Relaxed surfaces of Cu2HgSnTe4 (Pmn21)

Miller indices refer to the conventional cell with roughly a = 8.8 Å, b = 7.6 Å, c = 7.2 Å. A slab's termination, or an adsorbate's site, needn't be the most stable one. Unless it was free, the lattice is the bulk crystal's, which may come from another functional.

A (110) slab (8 Cu, 4 Hg, 4 Sn and 16 Te atoms), relaxed in r2SCAN+rVV10:
32
Lattice="7.1999 0 0 0 11.5564 0 0 0 25.0349" pbc="T T F"
Te 0.737 2.491 7.148
Te 4.676 11.374 7.723
Hg 3.351 2.215 7.982
Cu 7.007 0.502 8.337
Te 0.95 6.796 8.536
Sn 0.092 4.272 9.197
Te 4.476 4.379 9.31
Cu 3.263 6.59 9.391
Te 0.892 10.475 9.93
Sn 3.675 10.701 10.236
Cu 0.138 8.098 10.57
Te 4.742 8.162 10.63
Cu 3.649 3.348 11.501
Te 1.094 3.431 11.664
Hg 0.043 0.791 11.843
Te 4.444 1.004 12.174
Te 0.844 7.225 12.861
Hg 3.643 7.438 13.192
Te 4.694 4.797 13.371
Cu 0.049 4.88 13.534
Te 1.142 0.066 14.405
Cu 3.738 0.13 14.465
Sn 0.075 9.084 14.799
Te 4.492 9.31 15.105
Cu 6.863 1.639 15.644
Te 0.876 3.849 15.725
Sn 3.692 3.956 15.838
Te 4.55 1.433 16.499
Cu 3.407 7.727 16.698
Hg 6.951 6.013 17.053
Te 1.076 8.411 17.312
Te 4.337 5.737 17.887

A (010) slab (8 Cu, 4 Hg, 4 Sn and 16 Te atoms), relaxed in r2SCAN+rVV10:
32
Lattice="7.1999 0 0 0 8.7703 0 0 0 27.0987" pbc="T T F"
Te 4.583 2.161 7.088
Te 4.583 6.609 7.088
Cu 6.909 2.21 7.958
Cu 6.909 6.56 7.958
Te 0.86 0 8.171
Te 0.87 4.385 8.409
Sn 3.653 0 8.549
Hg 3.772 4.385 8.619
Hg 0.014 0 10.872
Sn 0.044 4.385 11.073
Te 4.412 0 11.238
Te 4.451 4.385 11.329
Cu 3.631 2.183 12.317
Cu 3.631 6.587 12.317
Te 1.067 2.175 12.423
Te 1.067 6.596 12.423
Te 4.667 2.21 14.676
Te 4.667 6.56 14.676
Cu 0.031 2.202 14.782
Cu 0.031 6.568 14.782
Te 0.851 0 15.769
Te 0.812 4.385 15.86
Sn 3.644 0 16.025
Hg 3.614 4.385 16.226
Hg 0.173 0 18.48
Sn 0.053 4.385 18.55
Te 4.47 0 18.69
Te 4.46 4.385 18.928
Cu 3.309 2.175 19.141
Cu 3.309 6.595 19.141
Te 0.984 2.224 20.011
Te 0.984 6.546 20.011

A (211) slab (16 Cu, 8 Hg, 8 Sn and 32 Te atoms), relaxed in r2SCAN+rVV10 with the first 32 atoms held:
64
Lattice="10.4149 0 0 -0.4601 13.608 0 0 0 29.2201" pbc="T T F"
Te 3 0.803 12.021
Te -0.139 4.223 11.993
Te 4.838 11.04 12.008
Te 7.997 7.541 12.077
Te 8.755 0.35 12.403
Te 3.405 7.142 12.413
Te 6.174 3.427 12.69
Te 0.737 10.218 12.675
Cu 3.155 9.549 13.246
Hg 0.396 13.001 13.21
Cu 8.592 2.75 13.253
Sn 5.87 6.14 13.258
Cu 4.313 2.066 13.819
Hg 1.657 5.442 13.846
Cu 9.29 8.875 13.825
Sn 6.559 12.271 13.825
Te 5.299 0.245 15.346
Te 3.02 3.563 15.43
Te -0.139 7.062 15.361
Te 7.977 10.433 15.374
Te 8.843 3.164 15.766
Te 3.318 9.98 15.756
Te 6.174 6.24 16.028
Te 0.737 13.057 16.043
Sn 0.892 2.162 16.611
Cu 8.592 5.571 16.599
Hg 5.834 9.023 16.563
Cu 3.155 12.381 16.606
Hg 7.095 1.465 17.199
Cu 4.313 4.898 17.178
Sn 1.582 8.294 17.178
Cu 9.29 11.696 17.172
Hg 1.157 13.321 8.48
Te 10.19 1.59 8.663
Te 2.766 11.256 8.724
Te 6.238 0.369 8.903
Te 3.378 4.251 8.969
Te 0.717 7.372 8.953
Te 8.565 11.144 8.958
Sn 0.528 9.965 9.893
Cu 8.115 13.517 9.88
Hg 5.506 2.701 10.015
Cu 2.599 6.298 10.209
Cu 3.988 12.927 10.422
Sn 1.628 2.72 10.469
Cu 9.858 6.366 10.818
Hg 7.08 9.877 10.858
Te 5.29 3.067 18.663
Te 3.023 6.459 18.746
Te -0.023 9.944 18.733
Te 7.855 13.089 18.714
Te 8.622 5.967 19.141
Cu 8.441 8.472 19.139
Cu 3.578 1.319 19.232
Te 3.244 12.46 19.164
Hg 0.737 4.94 19.309
Te 1.172 2.185 19.406
Te 6.084 9.265 19.365
Cu 9.276 1.335 20.082
Cu 4.866 7.289 20.302
Sn 5.74 11.995 20.434
Sn 6.894 4.224 20.709
Te 8.312 2.397 22.089
Te 5.231 5.759 22.185

A (001) slab (8 Cu, 4 Hg, 4 Sn and 16 Te atoms), relaxed in r2SCAN+rVV10 with the first 16 atoms held:
32
Lattice="7.5254 0 0 0 8.7703 0 0 0 26.1327" pbc="T T F"
Hg 6.358 4.385 10.74
Sn 6.28 0 10.769
Cu 2.524 2.188 10.757
Cu 2.524 6.582 10.757
Te 1.442 0 11.525
Te 1.516 4.385 11.575
Te 4.879 2.183 11.793
Te 4.879 6.588 11.793
Hg 1.168 0 14.34
Cu 5.002 2.197 14.357
Sn 1.245 4.385 14.369
Cu 5.002 6.574 14.357
Te 6.084 4.385 15.125
Te 6.01 0 15.175
Te 2.647 2.202 15.393
Te 2.647 6.568 15.393
Sn 1.373 4.385 6.484
Hg 1.426 0 7.77
Cu 5.093 2.26 7.796
Cu 5.093 6.511 7.796
Te 6.137 0 7.908
Te 6.367 4.385 7.881
Te 2.646 2.407 8.178
Te 2.646 6.364 8.178
Sn 6.309 0 18.002
Cu 2.53 2.191 17.977
Cu 2.53 6.579 17.977
Hg 6.423 4.385 18.058
Te 1.462 0 18.802
Te 1.554 4.385 18.809
Te 4.895 2.17 19.015
Te 4.895 6.6 19.015

A (113) slab (20 Cu, 10 Hg, 10 Sn and 40 Te atoms), relaxed in r2SCAN+rVV10 with the first 29 atoms held:
80
Lattice="11.5564 0 0 3.1449 18.5847 0 0 0 25.3207" pbc="T T F"
Hg 4.14 4.441 10.693
Te 5.888 6.642 10.674
Sn 10.612 12.8 11.117
Te 9.868 15.488 11.098
Cu 11.533 3.084 11.282
Te 1.505 5.136 11.543
Te 5.486 13.813 11.565
Cu 6.497 11.473 11.662
Sn 7.418 1.765 11.849
Te 9.167 3.938 11.756
Hg 2.333 10.102 12.219
Te 13.181 12.867 12.199
Cu 3.31 0.446 12.39
Te 8.862 11.214 12.604
Te 4.848 2.492 12.654
Cu 9.818 8.845 12.766
Te 0.987 1.377 12.886
Hg 13.941 17.761 12.906
Sn 5.711 7.535 13.329
Te 4.967 10.223 13.311
Cu 9.777 16.404 13.495
Te 12.142 8.548 13.778
Te 11.306 18.456 13.756
Cu 1.596 6.207 13.874
Te 7.412 17.258 13.969
Sn 5.662 15.085 14.061
Hg 8.989 4.837 14.432
Te 8.28 7.602 14.412
Cu 13.111 13.766 14.603
Sn 5.471 12.264 6.928
Te 7.265 14.401 7.209
Te 11.615 5.544 7.261
Te 8.813 5.032 7.609
Te 3.979 3.396 8.096
Cu 1.502 3.667 8.1
Te 3.09 13.272 8.153
Sn 4.147 17.66 8.327
Hg 9.106 2.443 8.432
Te 10.684 12.091 8.412
Cu 13.087 11.411 8.648
Cu 4.708 1.203 9.023
Te 11.724 1.78 9.062
Hg 8.934 10.067 9.066
Te 6.242 10.634 9.248
Te 7.2 0.576 9.284
Te 2.416 9.205 9.418
Sn 12.227 6.986 9.629
Cu 4.818 8.658 9.689
Hg 7.287 15.248 9.777
Cu 8.27 5.697 10.05
Cu 11.51 17.034 10.024
Te 6.443 18.001 10.047
Te 13.925 16.535 10.356
Te 9.692 7.769 10.482
Cu 3.158 14.09 10.552
Te 4.005 5.9 14.799
Te 3.061 15.793 14.802
Cu 5.105 3.482 15.034
Te 10.769 14.722 15.122
Hg 8.914 12.483 15.245
Te 11.65 4.844 15.378
Sn 0.966 2.19 15.586
Cu 4.909 11.169 15.733
Te 7.383 3.351 16.134
Te 6.34 13.302 16.05
Cu 8.313 0.93 16.153
Sn 12.363 9.97 16.234
Te 2.564 12.106 16.232
Hg 4.65 0.085 16.32
Cu 8.034 9.188 16.32
Cu 14.016 17.479 16.478
Te 3.446 2.538 16.778
Hg 4.18 7.878 16.789
Cu 12.491 6.416 16.995
Te 9.843 10.672 17.194
Sn 11.744 16.475 17.187
Te 10.668 1.147 17.345
Te 5.962 9.733 17.578
Te 9.945 18.427 17.999
Te 1.736 8.288 18.27

A (012) slab (16 Cu, 8 Hg, 8 Sn and 32 Te atoms), relaxed in r2SCAN+rVV10 with the first 22 atoms held:
64
Lattice="8.7703 0 0 0 16.6842 0 0 0 27.27" pbc="T T F"
Te 4.385 11.527 11.548
Te 0 11.615 11.56
Hg 0 8.834 11.965
Sn 4.385 8.777 12.025
Cu 2.188 15.961 12.566
Cu 6.582 15.961 12.566
Te 0 0.584 12.792
Te 4.385 0.538 12.868
Cu 2.197 5.383 13.635
Cu 6.574 5.383 13.635
Te 2.202 7.955 13.553
Te 6.568 7.955 13.553
Hg 4.385 12.495 14.205
Sn 0 12.577 14.197
Te 2.183 14.283 14.516
Te 6.588 14.283 14.516
Te 4.385 4.739 14.795
Te 0 4.827 14.808
Hg 0 2.046 15.213
Sn 4.385 1.988 15.272
Cu 2.188 9.172 15.813
Cu 6.582 9.172 15.813
Sn 0.005 9.322 7.18
Te 1.94 11.326 7.934
Te 6.827 11.317 7.93
Hg 4.381 10.16 8.129
Te 4.699 1.385 8.176
Te 8.66 1.7 8.345
Sn 4.423 15.177 8.273
Cu 2.302 1.522 8.402
Hg 0.008 15.766 9.419
Te 4.386 7.512 9.502
Te 8.769 7.518 9.481
Cu 2.176 6.387 9.922
Cu 6.597 6.386 9.933
Te 2.391 14.712 10.324
Te 6.408 14.678 10.343
Cu 2.183 12.137 10.353
Cu 6.588 12.109 10.351
Hg 4.324 2.39 10.72
Sn 8.732 2.721 10.944
Te 2.243 4.306 11.295
Te 6.466 4.312 11.308
Te 0.037 10.493 16.051
Te 4.382 10.484 16.098
Te 2.187 1.128 16.784
Te 6.577 1.118 16.782
Cu 2.137 15.176 16.927
Cu 6.541 15.162 16.929
Sn 0.029 5.914 17.433
Hg 4.102 5.609 17.524
Te 6.536 7.469 17.81
Te 2.165 7.619 17.853
Cu 7.233 9.951 18.078
Te 4.339 14.737 18.115
Te 8.726 14.912 18.157
Cu 2.267 2.955 18.51
Cu 6.61 2.967 18.485
Sn 4.304 11.999 18.536
Hg 0.123 12.261 18.735
Te 0.045 3.858 19.28
Te 4.438 3.685 19.454
Te 2.231 11.033 20.005
Te 6.495 11.253 20.059

A (101) slab (8 Cu, 4 Hg, 4 Sn and 16 Te atoms), relaxed in r2SCAN+rVV10 with the first 10 atoms held:
32
Lattice="7.5254 0 0 0 11.3471 0 0 0 25.4098" pbc="T T F"
Cu 2.524 3.976 11.324
Cu 5.002 9.65 11.324
Te 4.879 3.315 12.121
Te 2.647 8.988 12.121
Hg 1.168 0.012 12.705
Hg 6.358 5.685 12.705
Te 1.516 5.155 13.35
Te 6.01 10.829 13.35
Cu 5.002 1.699 14.112
Cu 2.524 7.372 14.112
Te 1.669 9.306 7.624
Te 6.147 4.045 7.653
Hg 6.855 10.371 8.254
Cu 2.194 0.001 8.978
Cu 4.986 5.736 9.1
Te 2.527 5.37 9.161
Te 4.742 0.08 9.449
Sn 6.215 2.518 9.833
Sn 1.347 7.687 10.001
Te 1.344 1.778 10.511
Te 6.09 7.495 10.491
Te 2.66 1.099 14.808
Te 4.872 6.657 14.915
Sn 1.1 3.318 15.479
Sn 6.058 9.116 15.612
Te 1.353 8.876 15.98
Te 6.136 2.533 16.292
Cu 4.723 4.571 16.372
Cu 3.074 10.69 16.526
Hg 1.803 6.562 17.166
Te 2.626 4.12 17.751
Te 4.946 9.949 17.926

A (103) slab (20 Cu, 10 Hg, 10 Sn and 40 Te atoms), relaxed in r2SCAN+rVV10 with the first 28 atoms held:
80
Lattice="7.5254 0 0 0 27.2783 0 0 0 25.6923" pbc="T T F"
Te 1.442 9.207 10.774
Te 6.084 22.846 10.774
Hg 1.168 0.005 11.174
Hg 6.358 13.644 11.174
Te 4.879 11.242 11.608
Te 2.647 24.881 11.608
Cu 5.002 2.119 11.77
Cu 2.524 15.758 11.77
Te 1.516 13.424 11.979
Te 6.01 27.063 11.979
Sn 1.245 4.227 12.359
Sn 6.28 17.866 12.359
Te 2.647 1.851 12.77
Te 4.879 15.49 12.77
Cu 5.002 6.341 12.925
Cu 2.524 19.98 12.925
Te 6.084 4.027 13.089
Te 1.442 17.666 13.089
Hg 1.168 8.464 13.488
Hg 6.358 22.103 13.488
Te 2.647 6.062 13.923
Te 4.879 19.701 13.923
Cu 5.002 10.578 14.085
Cu 2.524 24.218 14.085
Te 6.01 8.244 14.294
Te 1.516 21.883 14.294
Sn 1.245 12.686 14.674
Sn 6.28 26.325 14.674
Sn 6.268 0.822 7.086
Sn 1.258 14.461 7.086
Te 6.447 10.213 7.292
Te 1.078 23.852 7.292
Cu 4.929 12.09 7.831
Cu 2.597 25.729 7.831
Te 2.436 12.053 8.047
Te 5.089 25.692 8.047
Te 1.38 0.601 8.418
Te 6.145 14.24 8.418
Cu 2.59 2.699 8.916
Cu 4.936 16.338 8.916
Te 5.042 2.443 9.201
Te 2.483 16.082 9.201
Hg 6.265 4.861 9.403
Hg 1.26 18.5 9.403
Te 1.547 4.874 9.583
Te 5.978 18.514 9.583
Sn 6.318 9.539 9.9
Sn 1.208 23.178 9.9
Cu 2.529 7.116 10.039
Cu 4.996 20.755 10.039
Te 4.985 7.087 10.431
Te 2.541 20.726 10.431
Cu 2.557 11.551 10.53
Cu 4.968 25.19 10.53
Te 2.623 10.265 15.1
Te 4.902 23.904 15.1
Te 5.981 12.738 15.193
Te 1.544 26.377 15.193
Cu 2.721 1.444 15.296
Cu 4.804 15.084 15.296
Hg 6.567 3.201 15.88
Hg 0.958 16.84 15.88
Te 4.963 0.815 16.328
Te 2.562 14.454 16.328
Cu 2.48 5.275 16.379
Cu 5.046 18.914 16.379
Te 1.557 2.965 16.922
Sn 6.295 7.195 16.929
Te 5.969 16.604 16.922
Sn 1.23 20.834 16.929
Cu 2.754 8.894 17.235
Hg 5.697 10.981 17.164
Cu 4.772 22.534 17.235
Hg 1.829 24.621 17.164
Te 4.818 4.924 17.367
Te 2.707 18.563 17.367
Te 1.333 6.985 17.929
Te 6.193 20.624 17.929
Te 4.864 8.968 18.656
Te 2.661 22.608 18.656

A (112) slab (16 Cu, 8 Hg, 8 Sn and 32 Te atoms), relaxed in r2SCAN+rVV10 with the first 24 atoms held:
64
Lattice="11.5564 0 0 -1.7555 13.5021 0 0 0 26.3011" pbc="T T F"
Hg 9.04 8.903 10.977
Te 8.28 3.96 11.082
Hg 8.989 1.236 11.555
Te 6.406 9.729 11.701
Te 3.962 2.395 11.752
Cu 4.877 7.661 11.78
Te 2.511 8.582 12.108
Cu 4.918 0.085 12.3
Te 0.067 1.534 12.611
Sn 0.762 6.453 12.555
Sn -0.945 12.388 13.07
Te 9.749 7.302 13.231
Cu 8.211 5.241 13.306
Te 5.486 13.46 13.347
Te 5.888 6.24 13.642
Cu 6.497 11.167 13.825
Hg 4.14 4.072 14.022
Te 1.624 12.631 14.127
Hg 2.333 9.907 14.6
Te 1.505 4.897 14.747
Cu -0.024 2.83 14.825
Te 8.862 11.066 14.798
Te 9.167 3.75 15.154
Cu 9.818 8.756 15.345
Te 10.284 3.293 7.282
Te 5.068 9.469 7.418
Te 5.977 2.524 7.478
Te 2.204 9.062 7.796
Cu 8.373 1.907 7.912
Hg 3.876 0.871 8.394
Te 1.12 1.431 8.379
Cu 6.549 7.722 8.46
Te 9.014 7.377 8.582
Hg 2.117 6.639 8.992
Te 7.389 13.29 9.041
Cu 9.721 4.937 9.114
Cu 9.857 12.931 9.347
Te 4.902 6.244 9.642
Sn 5.53 11.264 9.555
Sn 5.759 3.652 10.013
Cu 1.684 10.043 10.128
Te 2.992 12.24 10.181
Te 0.521 4.823 10.288
Te -0.689 11.023 10.588
Cu 1.594 2.456 10.683
Te 4.967 10.229 15.621
Sn 7.425 1.59 15.678
Sn 5.744 7.586 16.125
Te 4.734 2.259 16.182
Te 0.623 8.72 16.449
Cu 3.186 0.146 16.504
Te 1.001 1.526 16.771
Hg 8.823 13.022 16.815
Cu 1.658 6.267 17.029
Hg 9.472 5.554 17.237
Te 8.24 8.03 17.268
Cu 4.241 4.289 17.479
Cu 4.598 11.918 17.452
Sn 0.128 11.351 17.654
Te 8.13 0.135 17.963
Te 4.02 6.641 18.074
Sn 1.961 3.577 18.567
Te 2.458 12.508 18.599
Te 0.053 5.569 18.968

A (011) slab (8 Cu, 4 Hg, 4 Sn and 16 Te atoms), relaxed in r2SCAN+rVV10 with the first 14 atoms held:
32
Lattice="8.7703 0 0 0 10.4149 0 0 0 24.6847" pbc="T T F"
Te 2.183 5.116 10.405
Te 6.588 5.116 10.405
Sn 0 3.396 10.634
Hg 4.385 3.32 10.666
Te 2.202 9.218 11.463
Te 6.568 9.218 11.463
Cu 2.197 6.8 12.342
Cu 6.574 6.8 12.342
Te 0 1.977 13.038
Te 4.385 1.958 13.125
Cu 2.188 0.664 13.23
Cu 6.582 0.664 13.23
Te 4.385 6.55 13.646
Te 0 6.637 13.63
Te 8.766 7.531 7.54
Te 4.378 7.535 7.766
Cu 2.145 1.488 8.518
Te 4.558 1.52 8.453
Te 8.514 1.673 8.471
Cu 2.127 6.675 8.453
Cu 6.632 6.685 8.459
Hg 0.013 9.412 9.558
Sn 4.39 9.475 9.736
Hg 0.147 4.248 15.028
Sn 4.313 4.098 15.068
Cu 7.16 2.1 15.156
Hg 4.241 8.884 15.234
Te 6.741 10.036 15.7
Te 1.944 10.262 15.677
Sn 0.094 8.106 16.13
Te 6.521 3.945 16.708
Te 2.233 3.918 16.79

A (013) slab (20 Cu, 10 Hg, 10 Sn and 40 Te atoms), relaxed in r2SCAN+rVV10 with the first 30 atoms held:
80
Lattice="8.7703 0 0 0 23.6964 0 0 0 25.5936" pbc="T T F"
Te 2.183 18.269 11.129
Te 6.588 18.269 11.129
Cu 2.197 2.404 11.323
Cu 6.574 2.404 11.323
Te 2.202 4.962 11.594
Te 6.568 4.962 11.594
Cu 2.188 13.028 11.713
Cu 6.582 13.028 11.713
Te 0 14.293 12.116
Te 4.385 14.237 12.186
Te 4.385 1.607 12.384
Te 0 1.692 12.408
Hg 0 22.578 12.428
Sn 4.385 22.513 12.479
Hg 4.385 9.37 12.862
Sn 0 9.453 12.866
Te 2.183 11.099 13.416
Te 6.588 11.099 13.416
Cu 2.197 18.931 13.609
Cu 6.574 18.931 13.609
Te 2.202 21.489 13.881
Te 6.568 21.489 13.881
Cu 2.188 5.859 14
Cu 6.582 5.859 14
Te 0 7.123 14.403
Te 4.385 7.067 14.472
Hg 0 15.409 14.715
Te 4.385 18.133 14.67
Te 0 18.219 14.695
Sn 4.385 15.344 14.766
Te 0 5.223 7.209
Sn 4.385 13.068 7.299
Te 4.385 5.129 7.482
Sn 0 0.058 7.596
Cu 2.129 4.045 7.732
Cu 6.641 4.045 7.732
Te 4.385 15.853 7.713
Te 0 16.097 7.815
Hg 0 13.455 8.51
Hg 4.385 0.468 8.834
Te 1.992 1.791 8.819
Te 6.779 1.791 8.819
Te 2.356 12.22 9.272
Te 6.414 12.22 9.272
Cu 2.159 9.793 9.699
Cu 6.611 9.793 9.699
Te 0 21.733 9.695
Te 4.385 21.506 9.798
Hg 0 5.676 9.901
Cu 2.111 20.463 9.986
Cu 6.659 20.463 9.986
Sn 4.385 5.907 10.12
Te 4.385 8.724 10.065
Te 0 8.643 10.174
Hg 4.385 16.47 10.356
Sn 0 16.627 10.499
Hg 4.385 1.959 15.243
Sn 0 2.292 15.161
Te 2.189 3.895 15.766
Te 6.581 3.895 15.766
Cu 2.183 11.885 15.875
Cu 6.587 11.885 15.875
Te 2.211 14.453 16.222
Te 6.559 14.453 16.222
Cu 2.199 22.507 16.265
Cu 6.571 22.507 16.265
Cu 1.412 6.305 16.4
Cu 7.359 6.305 16.4
Te 0 0.051 16.783
Sn 4.385 8.419 17.01
Te 4.385 11.183 16.971
Te 4.385 23.603 17.025
Te 0 11.402 17.093
Hg 4.385 19.578 17.123
Hg 0 8.746 17.476
Sn 0 18.698 17.524
Te 2.018 20.63 18.04
Te 6.753 20.63 18.04
Te 2.279 7.35 18.488
Te 6.491 7.35 18.488

A (100) slab (8 Cu, 4 Hg, 4 Sn and 16 Te atoms), relaxed in r2SCAN+rVV10 with the first 16 atoms held:
32
Lattice="7.1999 0 0 0 7.5254 0 0 0 29.638" pbc="T T F"
Hg 7.182 1.168 11.525
Te 4.367 1.442 11.525
Te 0.817 6.01 11.525
Sn 3.611 6.28 11.525
Cu 3.599 2.524 13.714
Te 1.035 2.647 13.728
Te 4.635 4.879 13.708
Cu 7.199 5.002 13.722
Sn 0.011 1.245 15.91
Te 4.416 1.516 15.91
Te 0.767 6.084 15.91
Hg 3.582 6.358 15.91
Cu 3.599 2.524 18.107
Te 1.035 2.647 18.093
Te 4.635 4.879 18.113
Cu 7.199 5.002 18.099
Sn 0.098 1.326 6.84
Te 4.447 1.546 7.12
Te 0.642 6.032 7.13
Hg 3.219 6.706 7.703
Cu 3.56 2.501 9.325
Te 1.007 2.585 9.302
Cu 0.009 4.951 9.346
Te 4.635 4.85 9.362
Te 4.42 1.402 20.238
Te 0.812 6.139 20.219
Sn 3.63 6.227 20.364
Hg 0.071 1.412 20.57
Cu 3.422 3 21.917
Cu 7.138 4.463 21.864
Te 4.766 4.989 22.561
Te 1.136 2.523 22.816
